Relaxed crystal structures

Zn16Ti16O47S (P1), relaxed in r2SCANh:
{"group": "P1", "cell": {"a": 10.158, "b": 10.226, "c": 10.96, "alpha": 118.51, "beta": 62.3, "gamma": 119.89}, "sites": [["Zn", "1a", 0.4998, 0.0002, 0.0006], ["Zn", "1a", 0.2592, 0.2498, 0.2286], ["Zn", "1a", 0.5019, 0.0036, 0.4996], ["Zn", "1a", 0.2483, 0.2467, 0.7517], ["Zn", "1a", 0.5043, 0.496, -0.011], ["Zn", "1a", 0.2464, 0.7545, 0.2453], ["Zn", "1a", 0.5352, 0.5034, 0.497], ["Zn", "1a", 0.2504, 0.7462, 0.7452], ["Zn", "1a", 1.0014, 0.0016, 0.0001], ["Zn", "1a", 0.7487, 0.2493, 0.2497], ["Zn", "1a", 0.9941, -0.0073, 0.5002], ["Zn", "1a", 0.7445, 0.2485, 0.7519], ["Zn", "1a", 1.0025, 0.5009, -0.0022], ["Zn", "1a", 0.7532, 0.7521, 0.2483], ["Zn", "1a", 1.0044, 0.5015, 0.5001], ["Zn", "1a", 0.7503, 0.7456, 0.7469], ["Ti", "1a", 0.3832, 0.1077, 0.3339], ["Ti", "1a", 0.1367, 0.3579, 0.0777], ["Ti", "1a", 0.3881, 0.1041, 0.8287], ["Ti", "1a", 0.1279, 0.3523, 0.5946], ["Ti", "1a", 0.4006, 0.6364, 0.3112], ["Ti", "1a", 0.1384, 0.8586, 0.0784], ["Ti", "1a", 0.3886, 0.6087, 0.8304], ["Ti", "1a", 0.1385, 0.8584, 0.5801], ["Ti", "1a", 0.8933, 0.1112, 0.3324], ["Ti", "1a", 0.6398, 0.3609, 0.0803], ["Ti", "1a", 0.8865, 0.108, 0.8304], ["Ti", "1a", 0.64, 0.3509, 0.5791], ["Ti", "1a", 0.8941, 0.607, 0.3278], ["Ti", "1a", 0.649, 0.8663, 0.0733], ["Ti", "1a", 0.8903, 0.608, 0.8311], ["Ti", "1a", 0.6382, 0.8578, 0.5807], ["S", "1a", 0.3509, 0.4641, 0.4185], ["O", "1a", 0.0207, 0.2901, 0.4331], ["O", "1a", 0.2027, 0.1544, 0.4363], ["O", "1a", 0.2837, 0.4178, 0.1642], ["O", "1a", 0.4629, 0.2153, 0.1671], ["O", "1a", 0.0898, 0.046, 0.1737], ["O", "1a", 0.3383, 0.4712, 0.922], ["O", "1a", 0.0267, 0.2894, 0.9255], ["O", "1a", 0.2088, 0.1628, 0.9228], ["O", "1a", 0.2642, 0.4101, 0.6904], ["O", "1a", 0.4585, 0.2186, 0.674], ["O", "1a", 0.085, 0.0379, 0.6768], ["O", "1a", 0.3382, 0.9681, 0.4222], ["O", "1a", 0.0337, 0.7905, 0.4224], ["O", "1a", 0.2094, 0.6647, 0.4197], ["O", "1a", 0.2809, 0.9171, 0.1733], ["O", "1a", 0.4585, 0.7242, 0.1654], ["O", "1a", 0.0863, 0.5428, 0.1706], ["O", "1a", 0.3363, 0.9705, 0.9235], ["O", "1a", 0.0298, 0.7921, 0.9248], ["O", "1a", 0.2097, 0.667, 0.9257], ["O", "1a", 0.2802, 0.9105, 0.673], ["O", "1a", 0.4616, 0.725, 0.6767], ["O", "1a", 0.0811, 0.5386, 0.6799], ["O", "1a", 0.8392, 0.4729, 0.4244], ["O", "1a", 0.5348, 0.2826, 0.4213], ["O", "1a", 0.7101, 0.1645, 0.4254], ["O", "1a", 0.7783, 0.4152, 0.1766], ["O", "1a", 0.9599, 0.223, 0.175], ["O", "1a", 0.5895, 0.0401, 0.1711], ["O", "1a", 0.8378, 0.4697, 0.9241], ["O", "1a", 0.5303, 0.2877, 0.9215], ["O", "1a", 0.7085, 0.1625, 0.9254], ["O", "1a", 0.7774, 0.4117, 0.6764], ["O", "1a", 0.9459, 0.2086, 0.679], ["O", "1a", 0.5853, 0.0396, 0.6728], ["O", "1a", 0.8384, 0.9709, 0.4224], ["O", "1a", 0.5358, 0.7977, 0.4179], ["O", "1a", 0.7205, 0.6732, 0.4219], ["O", "1a", 0.7817, 0.9133, 0.1711], ["O", "1a", 0.9622, 0.7233, 0.1723], ["O", "1a", 0.5921, 0.5448, 0.1641], ["O", "1a", 0.8369, 0.9676, 0.923], ["O", "1a", 0.5317, 0.7911, 0.9208], ["O", "1a", 0.7095, 0.6614, 0.9192], ["O", "1a", 0.7787, 0.9089, 0.6737], ["O", "1a", 0.9607, 0.7171, 0.6712], ["O", "1a", 0.5854, 0.537, 0.6701]]}

Zn15Ti16SnO48 (R3), relaxed in r2SCANh:
{"group": "R3", "cell": {"a": 10.176, "c": 27.535}, "sites": [["Zn", "3a", 0, 0, 0], ["Zn", "3a", 0, 0, 0.2496], ["Zn", "3a", 0, 0, 0.5029], ["Zn", "9b", 0.0019, 0.5023, 0.2495], ["Zn", "9b", 0.002, 0.5031, 0.4991], ["Zn", "9b", 0.0041, 0.5031, 0.749], ["Zn", "9b", 0.1664, 0.3337, 0.334], ["Ti", "3a", 0, 0, 0.1105], ["Ti", "3a", 0, 0, 0.357], ["Ti", "3a", 0, 0, 0.6106], ["Ti", "3a", 0, 0, 0.8632], ["Ti", "9b", 0.0017, 0.4996, 0.8604], ["Ti", "9b", 0.017, 0.5051, 0.1089], ["Ti", "9b", 0.1665, 0.3352, 0.9433], ["Ti", "9b", 0.1668, 0.8274, 0.6915], ["Sn", "3a", 0, 0, 0.7548], ["O", "9b", 0.0201, 0.1713, 0.892], ["O", "9b", 0.0207, 0.3483, 0.1431], ["O", "9b", 0.0206, 0.3497, 0.6415], ["O", "9b", 0.0212, 0.8498, 0.6414], ["O", "9b", 0.0217, 0.1793, 0.3933], ["O", "9b", 0.0222, 0.8502, 0.1417], ["O", "9b", 0.0228, 0.6733, 0.8907], ["O", "9b", 0.0227, 0.6743, 0.3923], ["O", "9b", 0.1504, 0.4791, 0.8921], ["O", "9b", 0.1499, 0.6705, 0.6412], ["O", "9b", 0.1518, 0.6723, 0.1429], ["O", "9b", 0.1557, 0.4839, 0.3915], ["O", "9b", 0.1592, 0.1417, 0.8068], ["O", "9b", 0.1605, 0.0177, 0.0585], ["O", "9b", 0.1626, 0.0181, 0.5587], ["O", "9b", 0.1636, 0.1477, 0.308]]}

CdZn15Ti16O48 (R3), relaxed in r2SCANh:
{"group": "R3", "cell": {"a": 10.179, "c": 27.408}, "sites": [["Cd", "3a", 0, 0, 0], ["Zn", "3a", 0, 0, 0.2428], ["Zn", "3a", 0, 0, 0.4932], ["Zn", "3a", 0, 0, 0.744], ["Zn", "9b", 0.0013, 0.4993, 0.494], ["Zn", "9b", 0.1649, 0.3339, 0.077], ["Zn", "9b", 0.1663, 0.8323, 0.577], ["Zn", "9b", 0.1662, 0.8326, 0.3266], ["Ti", "3a", 0, 0, 0.1326], ["Ti", "3a", 0, 0, 0.3828], ["Ti", "3a", 0, 0, 0.6328], ["Ti", "3a", 0, 0, 0.8836], ["Ti", "9b", 0.001, 0.5017, 0.1336], ["Ti", "9b", 0.0063, 0.5038, 0.3838], ["Ti", "9b", 0.1661, 0.3334, 0.2162], ["Ti", "9b", 0.1676, 0.337, 0.9661], ["O", "9b", 0.0031, 0.6889, 0.018], ["O", "9b", 0.0036, 0.3137, 0.7697], ["O", "9b", 0.0036, 0.6871, 0.5183], ["O", "9b", 0.0055, 0.1883, 0.5184], ["O", "9b", 0.0059, 0.3168, 0.2678], ["O", "9b", 0.0061, 0.8173, 0.7689], ["O", "9b", 0.0059, 0.818, 0.2681], ["O", "9b", 0.0075, 0.2078, 0.0199], ["O", "9b", 0.0143, 0.1581, 0.6853], ["O", "9b", 0.0157, 0.8538, 0.4351], ["O", "9b", 0.0169, 0.162, 0.1846], ["O", "9b", 0.0204, 0.8542, 0.9344], ["O", "9b", 0.1679, 0.0194, 0.351], ["O", "9b", 0.17, 0.1484, 0.1005], ["O", "9b", 0.172, 0.0238, 0.8523], ["O", "9b", 0.1716, 0.15, 0.6016]]}

Zn16Ti16O47Te (P1), no spin, relaxed in r2SCANh:
{"group": "P1", "cell": {"a": 10.174, "b": 10.302, "c": 11.068, "alpha": 119, "beta": 62.67, "gamma": 119.85}, "sites": [["Zn", "1a", 0.4998, 0.0002, 0.0006], ["Zn", "1a", 0.2737, 0.2353, 0.1838], ["Zn", "1a", 0.5025, 0.0029, 0.5006], ["Zn", "1a", 0.2434, 0.2456, 0.7532], ["Zn", "1a", 0.5023, 0.4949, -0.0122], ["Zn", "1a", 0.2423, 0.7558, 0.2431], ["Zn", "1a", 0.5593, 0.5032, 0.4923], ["Zn", "1a", 0.2473, 0.7481, 0.7504], ["Zn", "1a", 0.9968, 0.0004, 0.0037], ["Zn", "1a", 0.7447, 0.248, 0.2521], ["Zn", "1a", 0.9874, -0.0119, 0.503], ["Zn", "1a", 0.7382, 0.2444, 0.7525], ["Zn", "1a", 1.0042, 0.5007, -0.0032], ["Zn", "1a", 0.7508, 0.754, 0.2496], ["Zn", "1a", 0.9988, 0.5015, 0.5027], ["Zn", "1a", 0.747, 0.743, 0.7496], ["Ti", "1a", 0.3742, 0.1014, 0.341], ["Ti", "1a", 0.13, 0.3551, 0.0772], ["Ti", "1a", 0.3835, 0.1001, 0.8278], ["Ti", "1a", 0.1101, 0.3518, 0.6115], ["Ti", "1a", 0.3984, 0.6472, 0.3076], ["Ti", "1a", 0.1335, 0.8552, 0.0793], ["Ti", "1a", 0.3862, 0.6064, 0.8308], ["Ti", "1a", 0.1337, 0.8548, 0.582], ["Ti", "1a", 0.8936, 0.1124, 0.3371], ["Ti", "1a", 0.6443, 0.363, 0.0769], ["Ti", "1a", 0.882, 0.1029, 0.831], ["Ti", "1a", 0.6333, 0.3425, 0.5817], ["Ti", "1a", 0.8946, 0.6055, 0.3265], ["Ti", "1a", 0.6477, 0.8677, 0.0734], ["Ti", "1a", 0.8854, 0.606, 0.8342], ["Ti", "1a", 0.6332, 0.8537, 0.583], ["Te", "1a", 0.348, 0.4484, 0.4108], ["O", "1a", 0.0052, 0.2902, 0.4489], ["O", "1a", 0.1978, 0.1466, 0.4495], ["O", "1a", 0.2866, 0.4211, 0.1548], ["O", "1a", 0.4712, 0.2113, 0.1512], ["O", "1a", 0.0863, 0.0458, 0.173], ["O", "1a", 0.3376, 0.4712, 0.9191], ["O", "1a", 0.0245, 0.2871, 0.9262], ["O", "1a", 0.2055, 0.1609, 0.9262], ["O", "1a", 0.2514, 0.4103, 0.7013], ["O", "1a", 0.4527, 0.2153, 0.6755], ["O", "1a", 0.0817, 0.0339, 0.6803], ["O", "1a", 0.3376, 0.9634, 0.4226], ["O", "1a", 0.0336, 0.7896, 0.4223], ["O", "1a", 0.2048, 0.6628, 0.4189], ["O", "1a", 0.2776, 0.921, 0.177], ["O", "1a", 0.4552, 0.7258, 0.1605], ["O", "1a", 0.0843, 0.5436, 0.1691], ["O", "1a", 0.3333, 0.9719, 0.9248], ["O", "1a", 0.0253, 0.7911, 0.9276], ["O", "1a", 0.2085, 0.6703, 0.9294], ["O", "1a", 0.2762, 0.9074, 0.6741], ["O", "1a", 0.4592, 0.7274, 0.6787], ["O", "1a", 0.0757, 0.5411, 0.6882], ["O", "1a", 0.8365, 0.4744, 0.4243], ["O", "1a", 0.5353, 0.2748, 0.4217], ["O", "1a", 0.708, 0.1634, 0.429], ["O", "1a", 0.7774, 0.4158, 0.1778], ["O", "1a", 0.9588, 0.227, 0.1786], ["O", "1a", 0.5883, 0.0394, 0.1705], ["O", "1a", 0.8377, 0.468, 0.9239], ["O", "1a", 0.5279, 0.2852, 0.9185], ["O", "1a", 0.7096, 0.1609, 0.923], ["O", "1a", 0.7719, 0.4095, 0.6801], ["O", "1a", 0.9347, 0.1975, 0.6815], ["O", "1a", 0.5812, 0.0359, 0.672], ["O", "1a", 0.8379, 0.97, 0.4211], ["O", "1a", 0.5346, 0.7976, 0.4165], ["O", "1a", 0.725, 0.6779, 0.4212], ["O", "1a", 0.7782, 0.9133, 0.1719], ["O", "1a", 0.9609, 0.7248, 0.1727], ["O", "1a", 0.5937, 0.5455, 0.1598], ["O", "1a", 0.8342, 0.9653, 0.924], ["O", "1a", 0.5298, 0.7911, 0.9197], ["O", "1a", 0.7068, 0.6598, 0.9189], ["O", "1a", 0.7745, 0.9033, 0.6745], ["O", "1a", 0.958, 0.7136, 0.6706], ["O", "1a", 0.5822, 0.5335, 0.6718]]}

ZnTiO3 (R3c), relaxed in HSEsol:
{"group": "R3c", "cell": {"a": 5.039, "c": 13.589}, "sites": [["Zn", "6a", 0, 0, 0], ["Ti", "6a", 0, 0, 0.2203], ["O", "18b", 0.0451, 0.3436, 0.2841]]}

LiTlZn14Ti16O48 (R3), relaxed in HSEsol:
{"group": "R3", "cell": {"a": 10.113, "c": 27.168}, "sites": [["Tl", "3a", 0, 0, 0.0006], ["Zn", "3a", 0, 0, 0.241], ["Li", "3a", 0, 0, 0.4918], ["Zn", "3a", 0, 0, 0.7472], ["Zn", "9b", 0.0024, 0.5001, 0.4946], ["Zn", "9b", 0.1632, 0.333, 0.0776], ["Zn", "9b", 0.1663, 0.8309, 0.5774], ["Zn", "9b", 0.1672, 0.8329, 0.3267], ["Ti", "3a", 0, 0, 0.1331], ["Ti", "3a", 0, 0, 0.3844], ["Ti", "3a", 0, 0, 0.6329], ["Ti", "3a", 0, 0, 0.8834], ["Ti", "9b", 0.0099, 0.5049, 0.1347], ["Ti", "9b", 0.0119, 0.5105, 0.3855], ["Ti", "9b", 0.1661, 0.3378, 0.2156], ["Ti", "9b", 0.1707, 0.3432, 0.9664], ["O", "9b", 0.0033, 0.6888, 0.0178], ["O", "9b", 0.0037, 0.3125, 0.7692], ["O", "9b", 0.0041, 0.6881, 0.518], ["O", "9b", 0.0067, 0.1919, 0.5174], ["O", "9b", 0.0064, 0.3165, 0.2677], ["O", "9b", 0.0061, 0.816, 0.769], ["O", "9b", 0.006, 0.8182, 0.2676], ["O", "9b", 0.0066, 0.2049, 0.02], ["O", "9b", 0.0155, 0.1583, 0.6849], ["O", "9b", 0.016, 0.854, 0.4336], ["O", "9b", 0.0174, 0.1622, 0.1841], ["O", "9b", 0.0208, 0.8558, 0.9358], ["O", "9b", 0.169, 0.0208, 0.3507], ["O", "9b", 0.1694, 0.1476, 0.0999], ["O", "9b", 0.1715, 0.0239, 0.8525], ["O", "9b", 0.1721, 0.1495, 0.6013]]}

Zn14AuGaTi16O48 (R3), relaxed in HSEsol:
{"group": "R3", "cell": {"a": 10.103, "c": 27.216}, "sites": [["Au", "3a", 0, 0, 0.0161], ["Zn", "3a", 0, 0, 0.2452], ["Ga", "3a", 0, 0, 0.4886], ["Zn", "3a", 0, 0, 0.7425], ["Zn", "9b", -0.0005, 0.4995, 0.4949], ["Zn", "9b", 0.1685, 0.3385, 0.0777], ["Zn", "9b", 0.1653, 0.8347, 0.577], ["Zn", "9b", 0.1676, 0.8336, 0.3267], ["Ti", "3a", 0, 0, 0.133], ["Ti", "3a", 0, 0, 0.3814], ["Ti", "3a", 0, 0, 0.6338], ["Ti", "3a", 0, 0, 0.8862], ["Ti", "9b", -0.0062, 0.496, 0.1345], ["Ti", "9b", 0.0019, 0.5021, 0.3837], ["Ti", "9b", 0.1675, 0.3321, 0.2172], ["Ti", "9b", 0.1647, 0.3288, 0.9659], ["O", "9b", 0.0062, 0.6899, 0.018], ["O", "9b", 0.0051, 0.3151, 0.7696], ["O", "9b", 0.0049, 0.6891, 0.5183], ["O", "9b", 0.0023, 0.1763, 0.5177], ["O", "9b", 0.0055, 0.3165, 0.2668], ["O", "9b", 0.0042, 0.8156, 0.768], ["O", "9b", 0.0055, 0.8158, 0.2678], ["O", "9b", 0.009, 0.2166, 0.0186], ["O", "9b", 0.0169, 0.1592, 0.6853], ["O", "9b", 0.0163, 0.8592, 0.4375], ["O", "9b", 0.0193, 0.1629, 0.1847], ["O", "9b", 0.0209, 0.8528, 0.9306], ["O", "9b", 0.1671, 0.0187, 0.3507], ["O", "9b", 0.1738, 0.1524, 0.1026], ["O", "9b", 0.1741, 0.0249, 0.8513], ["O", "9b", 0.1723, 0.1494, 0.6021]]}

MgZn15Ti16O48 (R3), relaxed in HSEsol:
{"group": "R3", "cell": {"a": 10.078, "c": 27.17}, "sites": [["Mg", "3a", 0, 0, 0], ["Zn", "3a", 0, 0, 0.2466], ["Zn", "3a", 0, 0, 0.4963], ["Zn", "3a", 0, 0, 0.7464], ["Zn", "9b", 0.0004, 0.5003, 0.4966], ["Zn", "9b", 0.0004, 0.5008, 0.9963], ["Zn", "9b", 0.0009, 0.5011, 0.7463], ["Zn", "9b", 0.1667, 0.8329, 0.5799], ["Ti", "3a", 0, 0, 0.1071], ["Ti", "3a", 0, 0, 0.3565], ["Ti", "3a", 0, 0, 0.6065], ["Ti", "3a", 0, 0, 0.8564], ["Ti", "9b", 0.0003, 0.5001, 0.1065], ["Ti", "9b", 0.0008, 0.4996, 0.3564], ["Ti", "9b", 0.001, 0.4996, 0.6068], ["Ti", "9b", 0.1664, 0.833, 0.19], ["O", "9b", 0.0223, 0.1719, 0.1383], ["O", "9b", 0.0221, 0.1715, 0.6385], ["O", "9b", 0.0225, 0.3504, 0.3885], ["O", "9b", 0.0224, 0.3506, 0.8885], ["O", "9b", 0.0223, 0.8505, 0.3884], ["O", "9b", 0.0227, 0.6723, 0.1383], ["O", "9b", 0.0229, 0.6719, 0.6383], ["O", "9b", 0.0228, 0.851, 0.8884], ["O", "9b", 0.1492, 0.4775, 0.1385], ["O", "9b", 0.149, 0.6716, 0.3884], ["O", "9b", 0.1492, 0.6716, 0.8884], ["O", "9b", 0.1497, 0.478, 0.6387], ["O", "9b", 0.1601, 0.1425, 0.0543], ["O", "9b", 0.1614, 0.1442, 0.5552], ["O", "9b", 0.1616, 0.0174, 0.3051], ["O", "9b", 0.1616, 0.0176, 0.8051]]}

Zn16Ti16O47Se (P1), relaxed in r2SCANh:
{"group": "P1", "cell": {"a": 10.164, "b": 10.252, "c": 10.997, "alpha": 118.69, "beta": 62.41, "gamma": 119.87}, "sites": [["Zn", "1a", 0.4998, 0.0002, 0.0006], ["Zn", "1a", 0.266, 0.2451, 0.2108], ["Zn", "1a", 0.5023, 0.0036, 0.4991], ["Zn", "1a", 0.2471, 0.2462, 0.7517], ["Zn", "1a", 0.5041, 0.4952, -0.0126], ["Zn", "1a", 0.2452, 0.7553, 0.2445], ["Zn", "1a", 0.5448, 0.5037, 0.4952], ["Zn", "1a", 0.2496, 0.746, 0.7458], ["Zn", "1a", 1.0003, 0.0013, 0.0009], ["Zn", "1a", 0.7473, 0.2485, 0.2504], ["Zn", "1a", 0.9918, -0.0093, 0.5007], ["Zn", "1a", 0.7423, 0.2472, 0.7522], ["Zn", "1a", 1.0034, 0.5009, -0.0032], ["Zn", "1a", 0.7529, 0.753, 0.2483], ["Zn", "1a", 1.0036, 0.502, 0.5006], ["Zn", "1a", 0.7497, 0.7446, 0.7471], ["Ti", "1a", 0.3801, 0.1064, 0.3358], ["Ti", "1a", 0.1346, 0.3568, 0.0768], ["Ti", "1a", 0.3867, 0.1024, 0.828], ["Ti", "1a", 0.1221, 0.3508, 0.5994], ["Ti", "1a", 0.4009, 0.6406, 0.3087], ["Ti", "1a", 0.1371, 0.8572, 0.078], ["Ti", "1a", 0.3882, 0.6079, 0.83], ["Ti", "1a", 0.1374, 0.8574, 0.5802], ["Ti", "1a", 0.8942, 0.112, 0.3337], ["Ti", "1a", 0.6415, 0.3617, 0.0791], ["Ti", "1a", 0.885, 0.1063, 0.8303], ["Ti", "1a", 0.6385, 0.3479, 0.5794], ["Ti", "1a", 0.8947, 0.6062, 0.327], ["Ti", "1a", 0.6493, 0.867, 0.0726], ["Ti", "1a", 0.8891, 0.6072, 0.8317], ["Ti", "1a", 0.6369, 0.8566, 0.581], ["Se", "1a", 0.3506, 0.4597, 0.4157], ["O", "1a", 0.0148, 0.2901, 0.4388], ["O", "1a", 0.2007, 0.1518, 0.4408], ["O", "1a", 0.2853, 0.4189, 0.1601], ["O", "1a", 0.4656, 0.2134, 0.1623], ["O", "1a", 0.0893, 0.0465, 0.1733], ["O", "1a", 0.3382, 0.4711, 0.9205], ["O", "1a", 0.0259, 0.2886, 0.9255], ["O", "1a", 0.2079, 0.1621, 0.9232], ["O", "1a", 0.2598, 0.4098, 0.6939], ["O", "1a", 0.457, 0.2175, 0.674], ["O", "1a", 0.0841, 0.0365, 0.6775], ["O", "1a", 0.3382, 0.967, 0.4218], ["O", "1a", 0.0338, 0.7901, 0.4219], ["O", "1a", 0.2086, 0.6644, 0.4184], ["O", "1a", 0.2799, 0.9183, 0.174], ["O", "1a", 0.4577, 0.7248, 0.1629], ["O", "1a", 0.0858, 0.5431, 0.1696], ["O", "1a", 0.3355, 0.9709, 0.9236], ["O", "1a", 0.0286, 0.7918, 0.9253], ["O", "1a", 0.2096, 0.6681, 0.9263], ["O", "1a", 0.2792, 0.9093, 0.6728], ["O", "1a", 0.4614, 0.7259, 0.6769], ["O", "1a", 0.079, 0.5387, 0.6825], ["O", "1a", 0.8387, 0.4735, 0.4242], ["O", "1a", 0.5352, 0.2801, 0.4208], ["O", "1a", 0.7097, 0.1643, 0.4258], ["O", "1a", 0.778, 0.4152, 0.1768], ["O", "1a", 0.96, 0.2244, 0.1757], ["O", "1a", 0.5894, 0.0396, 0.1704], ["O", "1a", 0.8377, 0.4691, 0.924], ["O", "1a", 0.5295, 0.2866, 0.9205], ["O", "1a", 0.7088, 0.1619, 0.9246], ["O", "1a", 0.7755, 0.4108, 0.6776], ["O", "1a", 0.9418, 0.2048, 0.68], ["O", "1a", 0.5842, 0.0384, 0.6722], ["O", "1a", 0.8384, 0.9706, 0.4217], ["O", "1a", 0.536, 0.7982, 0.4166], ["O", "1a", 0.7226, 0.675, 0.421], ["O", "1a", 0.7812, 0.9133, 0.1706], ["O", "1a", 0.9622, 0.7238, 0.1718], ["O", "1a", 0.593, 0.5451, 0.1619], ["O", "1a", 0.8364, 0.9667, 0.9227], ["O", "1a", 0.5313, 0.791, 0.9198], ["O", "1a", 0.709, 0.6606, 0.9184], ["O", "1a", 0.7776, 0.907, 0.6734], ["O", "1a", 0.9604, 0.7158, 0.6703], ["O", "1a", 0.5847, 0.5358, 0.6703]]}

PbZn15Ti16O48 (R3), relaxed in r2SCANh:
{"group": "R3", "cell": {"a": 10.224, "c": 27.381}, "sites": [["Pb", "3a", 0, 0, 0], ["Zn", "3a", 0, 0, 0.2363], ["Zn", "3a", 0, 0, 0.4864], ["Zn", "3a", 0, 0, 0.7382], ["Zn", "9b", 0.0023, 0.4986, 0.4881], ["Zn", "9b", 0.1632, 0.8292, 0.32], ["Zn", "9b", 0.1647, 0.334, 0.0708], ["Zn", "9b", 0.1656, 0.8299, 0.5709], ["Ti", "3a", 0, 0, 0.1259], ["Ti", "3a", 0, 0, 0.3756], ["Ti", "3a", 0, 0, 0.6259], ["Ti", "3a", 0, 0, 0.8775], ["Ti", "9b", 0.002, 0.5032, 0.1274], ["Ti", "9b", 0.013, 0.5053, 0.3776], ["Ti", "9b", 0.1658, 0.3337, 0.2093], ["Ti", "9b", 0.1662, 0.3406, 0.959], ["O", "9b", 0.0011, 0.6911, 0.0114], ["O", "9b", 0.0029, 0.3122, 0.7642], ["O", "9b", 0.0035, 0.6863, 0.5116], ["O", "9b", 0.0051, 0.1876, 0.5114], ["O", "9b", 0.0062, 0.8186, 0.2612], ["O", "9b", 0.0075, 0.3177, 0.26], ["O", "9b", 0.0065, 0.8183, 0.7628], ["O", "9b", 0.0081, 0.2271, 0.0133], ["O", "9b", 0.0104, 0.1533, 0.6787], ["O", "9b", 0.0151, 0.8525, 0.4284], ["O", "9b", 0.0175, 0.1624, 0.1776], ["O", "9b", 0.0245, 0.8557, 0.928], ["O", "9b", 0.1629, 0.0155, 0.3431], ["O", "9b", 0.169, 0.1467, 0.093], ["O", "9b", 0.1724, 0.0253, 0.8463], ["O", "9b", 0.1715, 0.1508, 0.5948]]}

HgZn15Ti16O48 (R3), relaxed in r2SCANh:
{"group": "R3", "cell": {"a": 10.189, "c": 27.405}, "sites": [["Hg", "3a", 0, 0, 0], ["Zn", "3a", 0, 0, 0.2356], ["Zn", "3a", 0, 0, 0.4856], ["Zn", "3a", 0, 0, 0.7368], ["Zn", "9b", 0.0004, 0.5001, 0.9854], ["Zn", "9b", 0.002, 0.4994, 0.4868], ["Zn", "9b", 0.1651, 0.3352, 0.0697], ["Zn", "9b", 0.1665, 0.8328, 0.5694], ["Ti", "3a", 0, 0, 0.1251], ["Ti", "3a", 0, 0, 0.375], ["Ti", "3a", 0, 0, 0.625], ["Ti", "3a", 0, 0, 0.8768], ["Ti", "9b", 0.0004, 0.4996, 0.8752], ["Ti", "9b", 0.0012, 0.5015, 0.1263], ["Ti", "9b", 0.0088, 0.5064, 0.3764], ["Ti", "9b", 0.1676, 0.3358, 0.958], ["O", "9b", 0.003, 0.6868, 0.5104], ["O", "9b", 0.0027, 0.6882, 0.0102], ["O", "9b", 0.0037, 0.3133, 0.7623], ["O", "9b", 0.0055, 0.1884, 0.5107], ["O", "9b", 0.0058, 0.3164, 0.26], ["O", "9b", 0.0063, 0.8174, 0.7612], ["O", "9b", 0.0061, 0.8181, 0.2603], ["O", "9b", 0.008, 0.2128, 0.0122], ["O", "9b", 0.0139, 0.1576, 0.6776], ["O", "9b", 0.0161, 0.854, 0.4276], ["O", "9b", 0.0167, 0.1618, 0.1769], ["O", "9b", 0.0208, 0.8531, 0.926], ["O", "9b", 0.1674, 0.0193, 0.3433], ["O", "9b", 0.1697, 0.1487, 0.0927], ["O", "9b", 0.1715, 0.1498, 0.5938], ["O", "9b", 0.172, 0.0244, 0.8446]]}

Zn15BeTi16O48 (R3), relaxed in r2SCANh:
{"group": "R3", "cell": {"a": 10.1, "c": 27.455}, "sites": [["Zn", "3a", 0, 0, 0], ["Zn", "3a", 0, 0, 0.2472], ["Zn", "3a", 0, 0, 0.4969], ["Zn", "9b", 0.0001, 0.5012, 0.2471], ["Zn", "9b", 0.0033, 0.4998, 0.9958], ["Zn", "9b", 0.0034, 0.5005, 0.7467], ["Zn", "9b", 0.1649, 0.8289, 0.831], ["Be", "3a", 0, 0, 0.7682], ["Ti", "3a", 0, 0, 0.1366], ["Ti", "3a", 0, 0, 0.3869], ["Ti", "3a", 0, 0, 0.6375], ["Ti", "3a", 0, 0, 0.8889], ["Ti", "9b", 0.0013, 0.5017, 0.6374], ["Ti", "9b", 0.0108, 0.5084, 0.3864], ["Ti", "9b", 0.1653, 0.335, 0.2198], ["Ti", "9b", 0.1684, 0.3369, 0.47], ["O", "9b", 0.0019, 0.1606, 0.7717], ["O", "9b", 0.0024, 0.3166, 0.0234], ["O", "9b", 0.0035, 0.6892, 0.2713], ["O", "9b", 0.005, 0.1894, 0.2724], ["O", "9b", 0.0053, 0.6885, 0.7723], ["O", "9b", 0.0052, 0.8149, 0.0228], ["O", "9b", 0.005, 0.8152, 0.5209], ["O", "9b", 0.007, 0.3198, 0.5207], ["O", "9b", 0.015, 0.1607, 0.9397], ["O", "9b", 0.0157, 0.851, 0.6848], ["O", "9b", 0.0191, 0.166, 0.4385], ["O", "9b", 0.0195, 0.8577, 0.1891], ["O", "9b", 0.1714, 0.0217, 0.6036], ["O", "9b", 0.1711, 0.1504, 0.8564], ["O", "9b", 0.1716, 0.1487, 0.3555], ["O", "9b", 0.176, 0.0254, 0.1065]]}

PbZn15Ti16O48 (R3), relaxed in HSEsol:
{"group": "R3", "cell": {"a": 10.158, "c": 27.142}, "sites": [["Pb", "3a", 0, 0, 0], ["Zn", "3a", 0, 0, 0.2361], ["Zn", "3a", 0, 0, 0.4861], ["Zn", "3a", 0, 0, 0.7379], ["Zn", "9b", 0.0025, 0.4987, 0.4879], ["Zn", "9b", 0.1634, 0.8294, 0.3198], ["Zn", "9b", 0.1647, 0.3339, 0.0706], ["Zn", "9b", 0.1658, 0.8299, 0.5707], ["Ti", "3a", 0, 0, 0.1258], ["Ti", "3a", 0, 0, 0.3755], ["Ti", "3a", 0, 0, 0.6257], ["Ti", "3a", 0, 0, 0.8775], ["Ti", "9b", 0.002, 0.503, 0.1273], ["Ti", "9b", 0.0125, 0.5052, 0.3774], ["Ti", "9b", 0.166, 0.3337, 0.2091], ["Ti", "9b", 0.1664, 0.3406, 0.959], ["O", "9b", 0.0018, 0.6921, 0.0107], ["O", "9b", 0.0034, 0.3119, 0.7635], ["O", "9b", 0.0037, 0.6869, 0.5109], ["O", "9b", 0.0052, 0.1883, 0.5107], ["O", "9b", 0.0064, 0.8176, 0.7621], ["O", "9b", 0.0073, 0.317, 0.2593], ["O", "9b", 0.0065, 0.8181, 0.2605], ["O", "9b", 0.0079, 0.2276, 0.0125], ["O", "9b", 0.0112, 0.1534, 0.678], ["O", "9b", 0.0157, 0.8532, 0.4277], ["O", "9b", 0.0181, 0.1622, 0.1768], ["O", "9b", 0.0248, 0.8566, 0.9275], ["O", "9b", 0.163, 0.0162, 0.3424], ["O", "9b", 0.1691, 0.1461, 0.0922], ["O", "9b", 0.1718, 0.1503, 0.5941], ["O", "9b", 0.1725, 0.0261, 0.8457]]}
